Relaxed structures from a DFT study of N on O's site in a stack of monoclinic HfO2(001) between Ti3AlC(001) electrodes

They can include metastable forms and reference structures, such as a clean host or a free molecule. Learned potentials proposed many of the starting structures, and made any amorphous part.

A periodic cell (Al24C16Hf60NO119Ti56, net moment 0.9 μB), relaxed in r2SCAN:
276
Lattice="11.465 0 0 0.1213 11.555 0 -0.1703 -0.0264 27.0617" pbc="T T T"
Al 5.242 0.046 0.014
Ti 5.596 3.128 0.004
Ti 2.564 6.079 0.042
Al 8.352 8.85 0.018
Al 10.976 0.041 0.059
Al 8.261 3.101 0.223
Al 5.404 5.803 0.212
Al 2.508 8.824 0.171
Ti 1.049 1.596 1.836
Ti 6.838 10.233 1.842
Ti 3.88 1.582 1.861
Ti 1.074 4.44 1.885
Ti 9.694 7.32 1.934
C 2.431 0.129 1.966
C 8.175 0.118 2.038
Ti 6.725 1.538 2.019
Ti 3.89 4.415 2.038
Ti 1.041 7.291 2.045
Ti 6.873 7.379 1.992
C 5.397 8.774 1.991
C 11.136 8.781 2.023
Ti 4.005 10.249 2.007
Ti 9.682 10.202 1.99
Ti 9.642 1.549 2.054
C 5.343 3.008 2.097
C 11.078 3.006 2.051
Ti 9.703 4.49 2.12
C 2.505 5.891 2.111
C 8.247 5.894 2.075
Ti 3.971 7.316 2.125
Ti 1.095 10.247 2.07
Ti 6.793 4.464 2.229
Ti 8.082 0.047 4.119
Al 5.299 0.116 4.122
Al 11.04 0.141 4.089
Ti 2.496 0.227 4.07
Al 2.473 3.004 4.133
Ti 11.182 3.057 4.148
Ti 11.058 8.7 4.124
Al 2.534 8.777 4.114
Al 8.256 8.775 4.119
Ti 5.479 8.865 4.101
Ti 5.255 2.914 4.186
Al 8.218 2.985 4.165
Ti 2.417 5.795 4.186
Al 5.363 5.898 4.179
Al 11.103 5.887 4.182
Ti 8.304 5.972 4.202
Ti 9.634 1.533 6.143
Ti 1.084 10.238 6.052
Ti 9.669 10.185 6.144
C 2.433 0.12 6.16
C 8.173 0.106 6.231
C 11.066 3.003 6.247
Ti 6.791 4.432 6.215
Ti 3.942 7.346 6.177
C 5.39 8.786 6.183
Ti 4.01 10.27 6.219
Ti 6.71 1.491 6.302
Ti 1.074 1.617 6.273
C 5.348 2.985 6.295
Ti 3.881 4.413 6.282
Ti 9.678 4.472 6.309
C 2.5 5.9 6.299
C 8.222 5.892 6.342
Ti 1.031 7.307 6.305
Ti 6.847 7.37 6.274
C 11.116 8.779 6.255
Ti 3.892 1.543 6.391
Ti 9.675 7.333 6.412
Ti 6.822 10.238 6.359
Ti 1.052 4.453 6.459
Al 2.484 8.905 8.047
Al 11.006 0.058 8.051
Al 8.249 2.9 8.119
Al 5.345 5.871 8.135
Ti 2.236 0.021 8.267
Al 2.557 3.084 8.303
Al 11.057 5.881 8.278
Ti 5.345 8.61 8.27
Al 8.309 8.875 8.29
Al 5.27 0.064 8.358
Ti 8.262 0.143 8.389
Ti 11.068 2.751 8.383
Ti 5.32 3.203 8.379
Ti 11.187 9.005 8.438
Ti 8.153 5.554 8.504
Ti 2.587 6.19 8.456
O 3.556 3.224 9.908
O 2.445 0.708 10.026
O 10.529 5.873 10.023
O 5.755 8.253 10.127
O 8.176 0.564 10.285
O 0.257 2.368 10.321
O 5.248 11.478 10.277
O 7.658 4.817 10.442
N 10.967 8.947 10.404
O 2.506 6.77 10.456
Hf 6.476 6.395 10.871
Hf 1.739 8.616 10.901
Hf 4.04 1.563 11.003
Hf 10.988 4.11 10.992
Hf 9.232 10.406 10.953
Hf 7.83 2.571 11.125
Hf 3.216 4.99 11.199
Hf 0.841 0.663 11.275
O 5.848 2.485 11.427
Hf 10.203 7.344 11.389
Hf 5.505 9.783 11.36
O 8.177 7.33 11.567
O 3.51 9.42 11.639
O 10.391 0.129 11.739
O 1.277 4.65 11.731
O 9.65 3.083 12.147
O 5.123 5.381 12.064
O 7.474 10.061 12.162
O 2.763 0.772 12.44
O 0.601 7.601 12.406
O 3.578 3.173 12.533
O 1.272 10.189 12.487
O 10.461 5.531 12.631
O 5.884 7.868 12.637
O 8.066 1.133 12.744
O 9.731 8.78 12.935
O 0.5 1.693 13.043
O 7.403 3.861 13
O 2.907 6.065 13.119
O 5.164 10.818 13.143
Hf 5.457 3.553 13.409
Hf 9.96 1.237 13.51
Hf 7.744 8.217 13.485
Hf 3.132 10.453 13.505
Hf 0.909 5.817 13.568
Hf 9.084 4.528 13.865
Hf 4.577 6.856 13.901
Hf 0.042 9.186 13.919
Hf 6.957 11.536 13.894
Hf 2.277 2.23 13.974
O 5.801 1.732 14.228
O 8.245 6.391 14.239
O 1.339 4.009 14.349
O 3.612 8.625 14.281
O 10.612 11.009 14.342
O 10.02 2.879 14.848
O 5.488 5.155 14.807
O 0.945 7.47 14.942
O 7.821 9.813 14.854
O 3.138 0.507 14.96
O 8.507 0.785 15.212
O 3.916 3.115 15.17
O 10.86 5.42 15.2
O 6.296 7.745 15.194
O 1.694 10.032 15.162
O 8.083 4.257 15.701
O 10.389 8.819 15.68
O 1.175 1.9 15.769
O 3.601 6.571 15.799
O 5.945 11.224 15.78
Hf 4.813 1.421 16.118
Hf 0.259 3.733 16.138
Hf 7.174 6.063 16.113
Hf 2.611 8.339 16.146
Hf 9.514 10.662 16.129
Hf 8.564 2.444 16.523
Hf 4.001 4.725 16.539
Hf 6.345 9.383 16.54
Hf 1.668 0.101 16.577
Hf 10.916 7.044 16.554
O 6.553 2.17 16.883
O 1.994 4.469 16.913
O 4.338 9.117 16.896
O 8.901 6.714 16.953
O 11.248 11.31 16.958
O 3.566 0.396 17.544
O 10.444 2.704 17.477
O 5.899 5.034 17.491
O 1.343 7.32 17.538
O 8.24 9.642 17.513
O 8.852 0.558 17.785
O 4.281 2.853 17.77
O 11.198 5.178 17.814
O 6.638 7.491 17.801
O 2.08 9.781 17.828
O 8.187 3.502 18.343
O 1.291 1.108 18.405
O 3.647 5.69 18.436
O 10.536 8.114 18.363
O 5.975 10.349 18.411
Hf 10.741 0.827 18.746
Hf 6.182 3.157 18.721
Hf 1.634 5.448 18.769
Hf 8.525 7.782 18.772
Hf 3.976 10.077 18.778
Hf 3.034 1.816 19.177
Hf 9.905 4.18 19.161
Hf 5.375 6.473 19.181
Hf 0.798 8.756 19.2
Hf 7.713 11.087 19.171
O 6.66 1.347 19.528
O 2.028 3.581 19.509
O 4.372 8.236 19.536
O 11.382 10.587 19.621
O 9.077 6.031 19.673
O 10.788 2.498 20.047
O 3.921 0.138 20.146
O 1.693 7.081 20.139
O 6.296 4.778 20.153
O 8.602 9.407 20.154
O 4.713 2.74 20.344
O 9.277 0.405 20.372
O 7.042 7.356 20.412
O 0.161 5.026 20.454
O 2.484 9.644 20.535
O 8.807 3.849 20.951
O 11.166 8.413 21.014
O 6.665 10.806 21.005
O 1.981 1.48 21.075
O 4.386 6.178 21.057
Hf 5.554 1.013 21.332
Hf 1.024 3.303 21.34
Hf 7.937 5.659 21.436
Hf 3.422 7.944 21.43
Hf 10.308 10.283 21.401
Hf 9.252 2.046 21.719
Hf 4.873 4.327 21.788
Hf 0.248 6.641 21.823
Hf 7.122 8.998 21.825
Hf 2.484 11.225 21.916
O 2.822 3.948 22.116
O 7.297 1.638 22.229
O 5.108 8.741 22.206
O 0.527 10.896 22.379
O 11.142 2.295 22.525
O 9.743 5.962 22.509
O 2.12 6.866 22.673
O 4.255 0.038 22.778
O 6.693 4.644 22.83
O 9.08 9.224 22.769
O 9.573 0.229 22.946
O 5.047 2.457 22.89
O 7.437 7.198 22.965
O 0.564 4.728 23.128
O 2.858 9.346 23.288
O 8.866 3.145 23.579
O 11.333 7.76 23.62
O 4.443 5.314 23.664
O 6.794 10.079 23.674
O 1.948 0.712 23.868
Hf 2.501 4.88 23.927
Hf -0.057 0.838 23.966
Hf 6.98 2.543 24.089
Hf 9.317 7.374 24.06
Hf 4.812 9.8 24.105
Hf 3.779 1.593 24.315
Hf 10.342 4.269 24.267
Hf 6.133 6.195 24.423
Hf 8.657 10.673 24.381
Hf 1.626 8.148 24.49
O 5.322 7.991 24.871
O 7.622 0.814 24.965
O 2.65 3.207 25.023
O 8.141 6.013 25.04
O 11.146 2.579 25.068
O 2.236 6.395 25.178
O 5.351 2.384 25.308
O 10.584 11.227 25.315
O 9.047 8.859 25.426
O 4.297 11.463 25.408
Al 10.857 5.815 26.942
Ti 5.141 8.502 26.909
Ti 2.497 11.45 26.935
Ti 7.885 0.375 26.996
Al 2.386 3.04 26.952
Ti 10.852 3.019 26.966
Ti 7.948 5.696 26.987
Ti 10.997 8.73 26.979

A periodic cell (Al24C16Hf60NO119Ti56, net moment 0.7 μB), relaxed in r2SCAN:
276
Lattice="11.465 0 0 0.1213 11.555 0 -0.1703 -0.0264 27.0617" pbc="T T T"
Al 5.287 0.042 0.009
Ti 5.643 3.127 0.005
Ti 2.619 6.089 0.042
Al 8.402 8.848 0.023
Al 11.024 0.045 0.057
Al 8.309 3.1 0.234
Al 5.467 5.803 0.214
Al 2.569 8.823 0.179
Ti 1.11 1.607 1.829
Ti 6.89 10.243 1.841
Ti 3.944 1.577 1.862
Ti 1.123 4.454 1.892
Ti 9.76 7.322 1.946
C 2.487 0.136 1.967
C 8.231 0.121 2.037
Ti 6.788 1.545 2.03
Ti 3.941 4.409 2.029
Ti 6.943 7.39 1.982
C 5.458 8.78 2.003
C 11.195 8.787 2.046
Ti 4.056 10.245 2.019
Ti 9.732 10.198 1.98
Ti 9.707 1.543 2.064
C 5.401 3.01 2.1
C 11.134 3.01 2.056
Ti 9.752 4.486 2.139
C 2.566 5.896 2.107
C 8.307 5.899 2.067
Ti 1.119 7.314 2.077
Ti 4.045 7.308 2.136
Ti 1.144 10.263 2.074
Ti 6.845 4.475 2.232
Ti 8.149 0.023 4.117
Al 5.363 0.116 4.127
Al 11.101 0.139 4.098
Ti 2.556 0.238 4.074
Al 2.534 3.003 4.133
Ti 11.104 8.738 4.147
Al 2.606 8.793 4.118
Al 8.327 8.783 4.135
Ti 5.568 8.865 4.115
Ti 5.3 2.918 4.188
Al 8.277 2.99 4.163
Ti 11.259 3.057 4.154
Ti 2.499 5.779 4.181
Al 5.434 5.904 4.18
Al 11.169 5.895 4.177
Ti 8.358 5.994 4.202
Ti 9.713 1.539 6.119
Ti 1.144 10.26 6.066
C 2.504 0.124 6.167
C 8.247 0.112 6.199
Ti 6.847 4.458 6.197
Ti 1.131 7.337 6.224
Ti 4.038 7.334 6.157
C 5.476 8.793 6.2
Ti 9.721 10.17 6.224
Ti 4.072 10.259 6.22
Ti 6.78 1.51 6.283
Ti 1.154 1.633 6.29
C 5.415 3 6.298
C 11.138 3.016 6.259
Ti 3.923 4.395 6.29
Ti 9.75 4.48 6.278
C 2.57 5.908 6.29
Ti 6.963 7.404 6.315
C 11.207 8.789 6.305
Ti 3.975 1.534 6.402
C 8.299 5.892 6.359
Ti 9.773 7.323 6.383
Ti 1.09 4.495 6.496
Ti 6.9 10.25 6.454
Al 2.554 8.89 8.042
Al 11.075 0.049 8.057
Al 8.313 2.958 8.078
Al 5.433 5.879 8.099
Ti 2.287 0.003 8.27
Ti 8.327 0.318 8.298
Al 2.61 3.059 8.297
Ti 5.404 8.592 8.292
Al 8.445 8.8 8.32
Al 5.322 0.07 8.378
Ti 11.119 2.744 8.39
Ti 5.375 3.237 8.384
Al 11.137 6.03 8.358
Ti 2.657 6.183 8.424
Ti 8.343 5.549 8.52
Ti 11.213 8.968 8.529
O 3.588 3.2 9.915
O 10.078 5.788 9.932
N 9.484 9 9.933
O 2.442 0.718 10.017
O 5.89 8.283 10.136
O 8.031 0.608 10.198
O 0.222 2.374 10.343
O 5.248 11.46 10.287
O 2.712 6.706 10.445
O 7.495 4.669 10.459
Hf 10.882 4.129 10.949
Hf 6.437 6.345 10.874
Hf 1.864 8.449 10.878
Hf 4.026 1.527 11.02
Hf 7.768 2.628 11.112
Hf 8.981 10.6 11.116
Hf 0.817 0.616 11.243
Hf 3.187 4.904 11.215
Hf 10.114 7.473 11.168
Hf 5.43 9.76 11.38
O 5.808 2.439 11.504
O 1.198 4.705 11.648
O 8.111 7.131 11.668
O 3.488 9.429 11.652
O 10.372 0.108 11.755
O 9.602 3.06 12.13
O 5.079 5.341 12.084
O 0.498 7.644 12.226
O 7.345 10.028 12.239
O 2.719 0.758 12.436
O 3.525 3.157 12.546
O 1.241 10.174 12.493
O 10.395 5.54 12.578
O 5.82 7.837 12.639
O 8.061 0.998 12.695
O 9.686 8.831 12.812
O 0.464 1.66 13.04
O 7.375 3.823 13.034
O 2.835 6.066 13.092
O 5.098 10.841 13.154
Hf 5.418 3.531 13.433
Hf 9.933 1.241 13.514
Hf 0.82 5.823 13.497
Hf 7.697 8.162 13.472
Hf 3.07 10.46 13.523
Hf 9.06 4.545 13.857
Hf 4.511 6.831 13.898
Hf 11.444 9.197 13.856
Hf 6.896 11.511 13.923
Hf 2.212 2.224 13.967
O 5.784 1.725 14.261
O 1.271 4.021 14.301
O 8.227 6.389 14.291
O 3.566 8.618 14.268
O 10.564 11.006 14.337
O 9.983 2.888 14.836
O 5.444 5.147 14.817
O 0.88 7.486 14.846
O 7.78 9.793 14.858
O 3.087 0.51 14.966
O 8.467 0.79 15.21
O 3.876 3.108 15.17
O 10.81 5.427 15.172
O 6.25 7.728 15.19
O 1.643 10.032 15.163
O 10.325 8.811 15.636
O 8.049 4.255 15.708
O 1.128 1.909 15.765
O 3.54 6.56 15.783
O 5.897 11.21 15.797
Hf 4.771 1.42 16.13
Hf 0.214 3.743 16.119
Hf 7.137 6.055 16.124
Hf 2.566 8.341 16.125
Hf 9.468 10.656 16.121
Hf 8.521 2.446 16.52
Hf 3.962 4.721 16.536
Hf 10.863 7.055 16.519
Hf 6.306 9.363 16.541
Hf 1.623 0.101 16.577
O 6.513 2.165 16.892
O 1.954 4.462 16.897
O 4.291 9.1 16.892
O 8.865 6.709 16.963
O 11.205 11.304 16.953
O 3.525 0.391 17.547
O 10.405 2.706 17.464
O 5.857 5.028 17.499
O 1.29 7.32 17.492
O 8.201 9.637 17.511
O 8.812 0.554 17.782
O 4.241 2.851 17.771
O 11.158 5.179 17.795
O 6.602 7.487 17.804
O 2.042 9.781 17.824
O 8.15 3.499 18.347
O 10.5 8.128 18.339
O 1.252 1.111 18.4
O 3.605 5.699 18.424
O 5.936 10.338 18.411
Hf 10.701 0.829 18.738
Hf 6.146 3.155 18.726
Hf 1.593 5.447 18.751
Hf 8.494 7.783 18.772
Hf 3.938 10.074 18.777
Hf 2.997 1.814 19.178
Hf 9.872 4.182 19.152
Hf 5.338 6.467 19.182
Hf 0.757 8.759 19.185
Hf 7.675 11.082 19.167
O 6.623 1.342 19.527
O 1.997 3.586 19.503
O 4.343 8.235 19.538
O 11.355 10.592 19.617
O 9.052 6.035 19.672
O 10.756 2.502 20.036
O 3.891 0.137 20.146
O 1.658 7.085 20.114
O 8.572 9.409 20.15
O 6.267 4.778 20.157
O 4.681 2.741 20.347
O 9.248 0.406 20.368
O 0.132 5.028 20.446
O 7.013 7.354 20.415
O 2.456 9.645 20.537
O 8.783 3.853 20.948
O 11.134 8.415 21
O 6.633 10.803 21.002
O 1.956 1.484 21.07
O 4.35 6.174 21.052
Hf 5.525 1.011 21.332
Hf 0.996 3.309 21.338
Hf 7.917 5.661 21.434
Hf 3.395 7.947 21.429
Hf 10.29 10.292 21.399
Hf 9.235 2.049 21.714
Hf 4.848 4.33 21.792
Hf 0.225 6.644 21.812
Hf 7.096 8.999 21.823
Hf 2.462 11.23 21.918
O 2.795 3.952 22.117
O 7.276 1.636 22.223
O 5.084 8.733 22.21
O 0.508 10.899 22.384
O 11.129 2.279 22.506
O 9.726 5.973 22.499
O 2.094 6.862 22.663
O 4.234 0.037 22.782
O 6.676 4.642 22.829
O 9.057 9.231 22.757
O 9.556 0.233 22.942
O 5.027 2.458 22.892
O 7.422 7.201 22.974
O 0.526 4.732 23.139
O 2.839 9.342 23.296
O 8.854 3.147 23.572
O 11.319 7.774 23.605
O 4.43 5.322 23.667
O 6.771 10.091 23.666
O 1.933 0.727 23.867
Hf 2.475 4.884 23.924
Hf -0.074 0.859 23.974
Hf 9.311 7.396 24.045
Hf 6.969 2.543 24.078
Hf 4.795 9.787 24.112
Hf 3.771 1.593 24.322
Hf 10.286 4.316 24.293
Hf 6.142 6.175 24.427
Hf 8.633 10.681 24.369
Hf 1.609 8.148 24.497
O 5.344 7.984 24.875
O 7.615 0.823 24.967
O 2.656 3.217 25.026
O 8.204 5.944 24.994
O 11.124 2.617 25.055
O 2.254 6.406 25.177
O 5.353 2.385 25.31
O 10.55 11.259 25.323
O 9.008 8.867 25.404
O 4.299 11.462 25.415
Ti 5.193 8.501 26.912
Ti 2.545 11.445 26.934
Ti 7.936 0.382 26.993
Al 2.428 3.046 26.953
Ti 10.888 3.038 26.967
Ti 8.023 5.687 26.973
Al 10.916 5.831 26.966
Ti 11.072 8.729 27.005

A periodic cell (Al24C16Hf60NO119Ti56, net moment 0.3 μB), relaxed in r2SCAN:
276
Lattice="11.465 0 0 0.1213 11.555 0 -0.1703 -0.0264 27.0617" pbc="T T T"
Al 5.263 0.029 0.011
Ti 5.627 3.116 0.009
Ti 2.592 6.08 0.047
Al 8.384 8.835 0.026
Al 11.003 0.023 0.06
Al 8.29 3.093 0.246
Al 5.44 5.792 0.219
Al 2.539 8.809 0.19
Ti 1.095 1.598 1.828
Ti 6.857 10.236 1.837
Ti 3.929 1.553 1.863
Ti 1.091 4.446 1.891
C 2.462 0.118 1.974
C 8.206 0.105 2.035
Ti 6.776 1.543 2.041
Ti 3.907 4.387 2.029
Ti 9.746 7.295 1.958
Ti 6.928 7.385 1.986
C 5.433 8.765 2.007
Ti 4.023 10.221 2.031
Ti 9.7 10.172 1.988
Ti 9.694 1.514 2.066
C 5.376 2.997 2.101
C 11.11 2.994 2.057
C 2.539 5.881 2.112
C 8.282 5.885 2.092
Ti 1.097 7.305 2.095
Ti 4.026 7.287 2.147
C 11.167 8.771 2.081
Ti 1.109 10.252 2.088
Ti 6.808 4.474 2.244
Ti 9.72 4.465 2.163
Ti 8.128 -0.004 4.116
Al 5.337 0.098 4.125
Al 11.073 0.109 4.105
Ti 2.524 0.226 4.079
Al 2.507 2.987 4.132
Al 2.574 8.77 4.127
Ti 5.557 8.847 4.119
Al 8.299 8.777 4.129
Ti 5.268 2.906 4.186
Al 8.247 2.967 4.16
Ti 11.236 3.031 4.156
Ti 2.463 5.764 4.189
Al 5.41 5.893 4.183
Al 11.14 5.876 4.196
Ti 8.343 6.017 4.229
Ti 11.051 8.687 4.19
Ti 9.707 1.501 6.122
Ti 1.095 10.238 6.066
C 2.474 0.099 6.17
C 8.223 0.1 6.198
Ti 9.682 4.393 6.222
Ti 6.797 4.472 6.18
Ti 1.128 7.325 6.242
Ti 4.03 7.301 6.157
C 5.45 8.777 6.203
Ti 9.664 10.122 6.241
Ti 4.027 10.224 6.203
Ti 6.773 1.515 6.256
Ti 1.149 1.628 6.294
C 5.387 2.981 6.294
C 11.124 2.985 6.264
Ti 3.882 4.363 6.281
C 2.551 5.884 6.306
Ti 6.976 7.43 6.322
Ti 3.96 1.498 6.393
C 8.29 5.873 6.393
C 11.161 8.745 6.36
Ti 6.841 10.271 6.438
Ti 1.029 4.51 6.455
Ti 9.806 7.221 6.649
Al 11.068 0.042 8.045
Al 2.527 8.876 8.043
Al 8.257 2.925 8.057
Al 5.416 5.858 8.106
Ti 8.315 0.294 8.306
Al 2.57 3.058 8.294
Ti 5.372 8.578 8.29
Ti 2.396 11.539 8.275
Al 5.307 0.063 8.376
Ti 11.063 2.799 8.404
Ti 5.337 3.214 8.373
Ti 2.652 6.178 8.429
Al 8.33 8.952 8.351
Ti 8.279 5.507 8.516
Ti 11.19 8.915 8.549
Al 11.229 5.696 8.616
O 9.871 6.969 8.745
O 3.572 3.177 9.911
N 9.383 9.172 9.918
O 2.469 0.681 10.026
O 5.909 8.301 10.126
O 8.075 0.646 10.197
O 0.236 2.352 10.329
O 5.266 11.453 10.283
O 2.748 6.701 10.442
O 7.594 4.728 10.456
Hf 6.459 6.369 10.862
Hf 1.86 8.429 10.873
Hf 4.05 1.524 11.024
Hf 11.01 4.116 11.028
Hf 10.114 7.492 10.997
Hf 7.804 2.669 11.098
Hf 3.257 4.91 11.205
Hf 8.967 10.657 11.214
Hf 0.845 0.622 11.261
Hf 5.422 9.758 11.387
O 5.841 2.457 11.469
O 8.157 7.136 11.624
O 1.308 4.662 11.715
O 3.488 9.415 11.663
O 10.407 0.143 11.768
O 9.611 3.056 12.143
O 5.124 5.347 12.083
O 0.475 7.66 12.197
O 7.318 10.035 12.27
O 2.729 0.78 12.442
O 10.426 5.541 12.54
O 1.252 10.193 12.493
O 3.576 3.16 12.551
O 5.86 7.833 12.626
O 8.083 0.973 12.697
O 9.697 8.86 12.748
O 0.486 1.702 13.04
O 7.397 3.842 13.016
O 2.871 6.115 13.085
O 5.091 10.879 13.14
Hf 5.45 3.544 13.435
Hf 7.744 8.168 13.448
Hf 9.954 1.266 13.519
Hf 0.853 5.852 13.483
Hf 3.075 10.473 13.528
Hf 9.089 4.557 13.839
Hf 11.44 9.201 13.822
Hf 4.541 6.854 13.903
Hf 6.897 11.514 13.93
Hf 2.236 2.254 13.971
O 5.809 1.739 14.263
O 1.307 4.057 14.321
O 8.25 6.396 14.273
O 3.606 8.645 14.281
O 10.572 11.013 14.326
O 10.007 2.909 14.84
O 5.462 5.159 14.816
O 0.902 7.508 14.827
O 7.799 9.798 14.853
O 3.1 0.53 14.967
O 8.485 0.806 15.213
O 3.897 3.12 15.177
O 10.826 5.448 15.156
O 6.275 7.735 15.187
O 1.658 10.045 15.16
O 10.327 8.812 15.608
O 8.061 4.261 15.691
O 1.141 1.926 15.764
O 3.555 6.573 15.782
O 5.904 11.213 15.795
Hf 4.783 1.43 16.133
Hf 0.228 3.762 16.117
Hf 7.154 6.06 16.116
Hf 2.579 8.357 16.121
Hf 9.481 10.664 16.112
Hf 8.535 2.459 16.519
Hf 3.975 4.736 16.537
Hf 10.875 7.069 16.507
Hf 6.321 9.365 16.539
Hf 1.634 0.115 16.572
O 6.527 2.171 16.895
O 1.97 4.47 16.905
O 4.307 9.104 16.898
O 11.217 11.311 16.947
O 8.88 6.715 16.957
O 3.536 0.4 17.546
O 10.417 2.716 17.466
O 5.871 5.038 17.496
O 1.301 7.329 17.483
O 8.214 9.645 17.507
O 8.825 0.561 17.782
O 4.255 2.859 17.774
O 11.169 5.189 17.79
O 6.617 7.494 17.802
O 2.055 9.789 17.822
O 8.161 3.513 18.343
O 10.51 8.141 18.328
O 1.262 1.118 18.397
O 3.617 5.709 18.426
O 5.949 10.346 18.41
Hf 10.711 0.835 18.737
Hf 6.157 3.161 18.727
Hf 1.604 5.453 18.75
Hf 8.507 7.788 18.769
Hf 3.95 10.079 18.775
Hf 3.006 1.821 19.177
Hf 9.884 4.188 19.151
Hf 5.351 6.476 19.182
Hf 0.768 8.766 19.18
Hf 7.687 11.089 19.165
O 6.636 1.35 19.53
O 2.006 3.593 19.505
O 4.355 8.242 19.541
O 11.362 10.597 19.615
O 9.063 6.042 19.672
O 10.766 2.506 20.037
O 3.899 0.143 20.145
O 1.666 7.092 20.112
O 8.581 9.413 20.148
O 6.275 4.784 20.157
O 4.691 2.745 20.348
O 9.257 0.411 20.369
O 0.14 5.033 20.445
O 7.023 7.358 20.414
O 2.464 9.649 20.535
O 8.789 3.855 20.946
O 11.14 8.417 20.997
O 6.642 10.807 21.003
O 1.96 1.487 21.069
O 4.359 6.178 21.053
Hf 5.533 1.014 21.332
Hf 1.002 3.312 21.337
Hf 7.922 5.664 21.434
Hf 3.4 7.95 21.428
Hf 10.293 10.292 21.396
Hf 9.238 2.052 21.714
Hf 4.855 4.332 21.792
Hf 0.227 6.649 21.812
Hf 7.104 9.001 21.824
Hf 2.467 11.233 21.915
O 2.802 3.952 22.116
O 7.28 1.639 22.227
O 5.09 8.736 22.21
O 0.512 10.9 22.378
O 11.129 2.289 22.514
O 9.73 5.971 22.502
O 2.098 6.865 22.662
O 4.239 0.037 22.781
O 6.68 4.646 22.83
O 9.063 9.23 22.76
O 9.559 0.233 22.942
O 5.031 2.458 22.895
O 7.425 7.201 22.973
O 0.538 4.73 23.134
O 2.842 9.341 23.297
O 8.854 3.149 23.577
O 11.32 7.772 23.611
O 4.431 5.321 23.668
O 6.776 10.087 23.67
O 1.935 0.724 23.861
Hf 2.483 4.879 23.926
Hf -0.072 0.85 23.968
Hf 6.97 2.54 24.083
Hf 9.309 7.384 24.054
Hf 4.799 9.788 24.108
Hf 3.771 1.587 24.322
Hf 10.308 4.294 24.284
Hf 6.137 6.182 24.431
Hf 8.643 10.676 24.375
Hf 1.61 8.145 24.498
O 5.336 7.987 24.88
O 7.618 0.818 24.967
O 2.653 3.209 25.026
O 8.173 5.972 25.022
O 11.13 2.599 25.064
O 2.239 6.397 25.179
O 5.352 2.372 25.314
O 10.56 11.245 25.318
O 9.009 8.858 25.412
O 4.288 11.451 25.413
Ti 5.166 8.489 26.92
Ti 2.522 11.43 26.942
Ti 7.912 0.377 26.997
Al 2.409 3.033 26.954
Ti 10.868 3.021 26.971
Ti 7.994 5.68 26.99
Al 10.887 5.811 26.968
Ti 11.052 8.707 27.024
